Relaxed structures: Cmc21 Bi2SiO5(110) on P63/mmc MoS2(0001)

2 cells of Bi2SiO5(110) on 10 of MoS2(0001), with [001] along [1-100]; the film is strained by +3.5% and −1.4% in the plane and +0.0% along its normal. The learned potential PET-MAD placed the film on the substrate, for up to three pairs of terminations. DFT then relaxed up to 6 Å on each side of the interface, with the rest of the substrate held and the rest of the film rigid, and the same atoms of each slab alone.

The interface (32 Bi, 40 Mo, 80 O, 80 S and 16 Si atoms), relaxed in r2SCAN+rVV10:
248
Lattice="0 5.4989 0 -15.8738 0 0 0 0 57.6" pbc="T T F"
S -14.288 0.918 6.763
S -11.113 0.918 6.763
S -7.938 0.918 6.763
S -4.763 0.918 6.763
S -1.589 0.918 6.763
S -12.7 3.667 6.763
S -9.525 3.667 6.763
S -6.351 3.667 6.763
S -3.176 3.667 6.763
S -0.001 3.667 6.763
Mo -12.701 1.833 8.319
Mo -9.527 1.833 8.319
Mo -6.352 1.833 8.319
Mo -3.177 1.833 8.319
Mo -0.002 1.833 8.319
Mo -14.289 4.583 8.319
Mo -11.114 4.583 8.319
Mo -7.939 4.583 8.319
Mo -4.764 4.583 8.319
Mo -1.59 4.583 8.319
S -14.289 0.918 9.875
S -11.114 0.918 9.875
S -7.939 0.918 9.875
S -4.764 0.918 9.875
S -1.589 0.918 9.875
S -12.701 3.668 9.875
S -9.526 3.668 9.875
S -6.352 3.668 9.875
S -3.177 3.668 9.875
S -0.002 3.668 9.875
S -12.699 1.833 12.924
S -9.524 1.833 12.924
S -6.349 1.833 12.924
S -3.175 1.833 12.924
S 0 1.833 12.924
S -14.287 4.582 12.924
S -11.112 4.582 12.924
S -7.937 4.582 12.924
S -4.762 4.582 12.924
S -1.587 4.582 12.924
Mo -14.287 0.916 14.48
Mo -11.112 0.916 14.48
Mo -7.937 0.916 14.48
Mo -4.762 0.916 14.48
Mo -1.587 0.916 14.48
Mo -12.699 3.666 14.48
Mo -9.524 3.666 14.48
Mo -6.349 3.666 14.48
Mo -3.175 3.666 14.48
Mo 0 3.666 14.48
S -12.699 1.833 16.036
S -9.524 1.833 16.036
S -6.349 1.833 16.036
S -3.175 1.833 16.036
S 0 1.833 16.036
S -14.287 4.582 16.036
S -11.112 4.582 16.036
S -7.937 4.582 16.036
S -4.762 4.582 16.036
S -1.587 4.582 16.036
S -14.287 0.916 19.126
S -11.112 0.916 19.126
S -7.937 0.916 19.126
S -4.762 0.916 19.126
S -1.587 0.916 19.126
S -12.699 3.666 19.126
S -9.524 3.666 19.126
S -6.349 3.666 19.126
S -3.175 3.666 19.126
S 0 3.666 19.126
Mo -12.699 1.833 20.681
Mo -9.524 1.833 20.681
Mo -6.349 1.833 20.681
Mo -3.175 1.833 20.681
Mo 0 1.833 20.681
Mo -14.287 4.582 20.681
Mo -11.112 4.582 20.681
Mo -7.937 4.582 20.681
Mo -4.762 4.582 20.681
Mo -1.587 4.582 20.681
S -14.287 0.916 22.237
S -11.112 0.916 22.237
S -7.937 0.916 22.237
S -4.762 0.916 22.237
S -1.587 0.916 22.237
S -12.699 3.666 22.237
S -9.524 3.666 22.237
S -6.349 3.666 22.237
S -3.175 3.666 22.237
S 0 3.666 22.237
S -15.869 1.825 25.312
S -12.689 1.829 25.318
S -9.523 1.823 25.308
S -6.343 1.815 25.297
S -3.155 1.821 25.3
S -14.28 4.582 25.311
S -11.103 4.581 25.309
S -7.937 4.571 25.298
S -4.746 4.566 25.291
S -1.576 4.573 25.309
Mo -4.74 0.897 26.844
Mo -6.34 3.662 26.843
Mo -14.285 0.914 26.868
Mo -11.095 0.906 26.873
Mo -7.94 0.899 26.857
Mo -1.581 0.902 26.869
Mo -15.869 3.66 26.866
Mo -12.687 3.672 26.863
Mo -9.519 3.656 26.862
Mo -3.165 3.652 26.857
S -12.69 1.836 28.406
S -9.511 1.828 28.427
S -6.33 1.81 28.364
S -3.167 1.822 28.418
S -0.006 1.826 28.422
S -14.278 4.583 28.419
S -11.096 4.575 28.432
S -7.928 4.565 28.418
S -4.754 4.571 28.408
S -1.585 4.567 28.429
Bi -13.88 2.575 31.234
Bi -5.971 2.634 31.297
O -14.761 0.415 31.506
O -9.638 0.459 31.536
O -6.832 0.45 31.5
O -1.69 0.502 31.469
O -12.265 1.317 31.585
O -4.358 1.354 31.56
O -12.261 3.953 31.6
O -4.32 3.988 31.637
Si -8.238 0.284 32.248
Si -0.316 0.286 32.221
Bi -2.687 2.535 32.227
Bi -10.614 2.522 32.256
O -8.185 4.28 32.998
O -0.306 4.28 32.969
Bi -12.764 5.312 33.213
Bi -4.827 5.348 33.24
O -0.349 1.548 33.376
O -8.264 1.552 33.399
O -14.014 2.877 33.487
O -6.046 2.869 33.569
Si -15.592 2.994 33.86
Si -7.632 2.991 33.903
O -3.311 1.393 34.05
O -11.25 1.373 34.068
O -11.155 4.037 34.175
O -3.226 4.064 34.197
O -0.198 3.307 35.342
Bi -9.58 5.356 35.303
Bi -1.637 5.36 35.304
O -8.146 3.305 35.369
Bi -12.07 2.531 35.702
Bi -4.13 2.552 35.699
O -13.256 0.458 35.986
O -5.321 0.456 35.984
O -10.455 1.456 36.761
O -2.518 1.456 36.761
O -10.4 4.211 36.905
O -2.463 4.211 36.905
O -15.849 0.394 36.959
O -7.912 0.394 36.959
Si -14.272 0.311 37.233
Si -6.335 0.311 37.233
Bi -8.856 2.697 37.529
Bi -0.919 2.697 37.529
O -13.972 4.36 38.007
O -6.035 4.36 38.007
O -13.897 1.608 38.234
O -5.96 1.608 38.234
Bi -11.106 5.424 38.719
Bi -3.17 5.424 38.719
Si -13.629 3.058 39.015
Si -5.692 3.058 39.015
O -9.562 1.477 39.336
O -1.626 1.477 39.336
O -12.057 3.189 39.318
O -4.12 3.189 39.318
O -9.501 4.221 39.486
O -1.564 4.221 39.486
O -14.643 3.152 40.257
O -6.706 3.152 40.257
Bi -15.736 5.444 40.435
Bi -7.799 5.444 40.435
Bi -10.327 2.677 40.956
Bi -2.39 2.677 40.956
O -11.445 0.447 41.117
O -3.508 0.447 41.117
O -8.623 1.456 41.901
O -0.686 1.456 41.901
O -8.568 4.211 42.045
O -0.631 4.211 42.045
O -14.017 0.394 42.099
O -6.08 0.394 42.099
Si -12.44 0.311 42.374
Si -4.503 0.311 42.374
Bi -14.961 2.697 42.669
Bi -7.024 2.697 42.669
O -12.139 4.36 43.148
O -4.202 4.36 43.148
O -12.065 1.608 43.374
O -4.128 1.608 43.374
Bi -9.274 5.424 43.859
Bi -1.337 5.424 43.859
Si -11.797 3.058 44.156
Si -3.86 3.058 44.156
O -15.667 1.477 44.476
O -7.73 1.477 44.476
O -10.224 3.189 44.458
O -2.287 3.189 44.458
O -15.606 4.221 44.626
O -7.669 4.221 44.626
O -12.81 3.152 45.398
O -4.873 3.152 45.398
Bi -13.932 5.419 45.519
Bi -5.995 5.419 45.519
Bi -8.444 2.661 46.121
Bi -0.507 2.661 46.121
O -9.355 0.464 46.299
O -1.418 0.464 46.299
O -11.988 0.732 46.667
O -4.051 0.732 46.667
O -14.691 1.447 47.031
O -6.754 1.447 47.031
Si -10.569 0.411 47.345
Si -2.632 0.411 47.345
O -14.547 4.233 47.251
O -6.61 4.233 47.251
Bi -12.995 2.469 47.73
Bi -5.058 2.469 47.73
O -10.584 4.408 48.007
O -2.647 4.408 48.007
O -10.363 1.682 48.424
O -2.426 1.682 48.424
Si -10.062 3.208 49.046
Si -2.125 3.208 49.046
Bi -15.188 5.179 49.041
Bi -7.251 5.179 49.041
O -8.49 3.314 49.209
O -0.553 3.314 49.209
O -13.098 0.692 49.257
O -5.162 0.692 49.257
O -11.025 3.431 50.325
O -3.088 3.431 50.325
O -13.968 3.882 50.263
O -6.031 3.882 50.263
Bi -12.372 5.021 50.825
Bi -4.435 5.021 50.825

The strained slab of Cmc21 Bi2SiO5(110) alone (32 Bi, 80 O and 16 Si atoms), relaxed in r2SCAN+rVV10:
128
Lattice="0 5.4989 0 -15.8738 0 0 0 0 33.6" pbc="T T F"
Bi -13.687 2.275 6.694
Bi -5.75 2.275 6.694
O -15.039 0.677 7.172
O -7.101 0.677 7.172
O -12.094 1.149 7.276
O -4.157 1.15 7.274
O -12.961 3.454 8.248
O -5.024 3.454 8.249
O -9.635 0.576 8.313
O -1.698 0.576 8.313
Si -8.06 0.47 8.456
Si -0.123 0.471 8.456
Bi -10.857 2.447 8.48
Bi -2.92 2.447 8.48
O -15.694 4.449 9.087
O -7.757 4.449 9.087
O -15.462 1.684 9.473
O -7.525 1.684 9.473
Bi -13.069 5.223 9.754
Bi -5.132 5.223 9.755
Si -15.492 3.173 10.159
Si -7.555 3.173 10.159
O -11.505 1.493 10.252
O -3.568 1.494 10.252
O -11.374 4.205 10.461
O -3.437 4.205 10.461
O -14.075 3.498 10.841
O -6.138 3.498 10.841
O -8.778 3.201 11.197
O -0.841 3.202 11.197
Bi -9.694 5.42 11.369
Bi -1.757 5.42 11.369
Bi -12.136 2.664 11.985
Bi -4.199 2.664 11.986
O -13.274 0.473 12.084
O -5.337 0.473 12.084
O -10.464 1.456 12.866
O -2.527 1.456 12.866
O -10.409 4.211 13.01
O -2.473 4.211 13.01
O -15.859 0.394 13.064
O -7.922 0.394 13.064
Si -14.281 0.311 13.339
Si -6.344 0.311 13.339
Bi -8.865 2.697 13.634
Bi -0.928 2.697 13.634
O -13.981 4.36 14.113
O -6.044 4.36 14.113
O -13.906 1.608 14.339
O -5.969 1.608 14.339
Bi -11.116 5.424 14.824
Bi -3.179 5.424 14.824
Si -13.638 3.058 15.121
Si -5.701 3.058 15.121
O -9.572 1.477 15.441
O -1.635 1.477 15.441
O -12.066 3.189 15.423
O -4.129 3.189 15.423
O -9.51 4.221 15.591
O -1.573 4.221 15.591
O -14.652 3.152 16.363
O -6.715 3.152 16.363
Bi -15.745 5.444 16.541
Bi -7.809 5.444 16.541
Bi -10.336 2.677 17.061
Bi -2.399 2.677 17.061
O -11.454 0.447 17.222
O -3.517 0.447 17.222
O -8.632 1.456 18.007
O -0.695 1.456 18.007
O -14.026 0.394 18.204
O -6.089 0.394 18.204
O -8.577 4.211 18.151
O -0.64 4.211 18.151
Si -12.449 0.311 18.479
Si -4.512 0.311 18.479
Bi -14.97 2.697 18.774
Bi -7.033 2.697 18.774
O -12.149 4.36 19.253
O -4.212 4.36 19.253
O -12.074 1.608 19.48
O -4.137 1.608 19.48
Bi -9.283 5.424 19.964
Bi -1.347 5.424 19.964
Si -11.806 3.058 20.261
Si -3.869 3.058 20.261
O -15.676 1.477 20.582
O -7.739 1.477 20.582
O -10.234 3.189 20.563
O -2.297 3.189 20.563
O -15.615 4.221 20.731
O -7.678 4.221 20.731
O -12.82 3.152 21.503
O -4.883 3.152 21.503
Bi -13.942 5.419 21.624
Bi -6.005 5.419 21.624
Bi -8.453 2.661 22.226
Bi -0.516 2.661 22.226
O -9.364 0.464 22.404
O -1.428 0.464 22.404
O -11.997 0.732 22.773
O -4.06 0.732 22.773
O -14.7 1.447 23.137
O -6.763 1.447 23.137
Si -10.578 0.411 23.45
Si -2.641 0.411 23.45
O -14.556 4.233 23.356
O -6.619 4.233 23.356
Bi -13.004 2.469 23.835
Bi -5.067 2.469 23.835
O -10.593 4.408 24.112
O -2.656 4.408 24.112
O -10.372 1.682 24.529
O -2.435 1.682 24.529
Bi -15.197 5.179 25.147
Bi -7.26 5.179 25.147
Si -10.071 3.208 25.151
Si -2.134 3.208 25.151
O -8.499 3.314 25.314
O -0.563 3.314 25.314
O -13.108 0.692 25.362
O -5.171 0.692 25.362
O -11.034 3.431 26.43
O -3.097 3.431 26.43
O -13.977 3.882 26.368
O -6.04 3.882 26.368
Bi -12.381 5.021 26.93
Bi -4.444 5.021 26.93
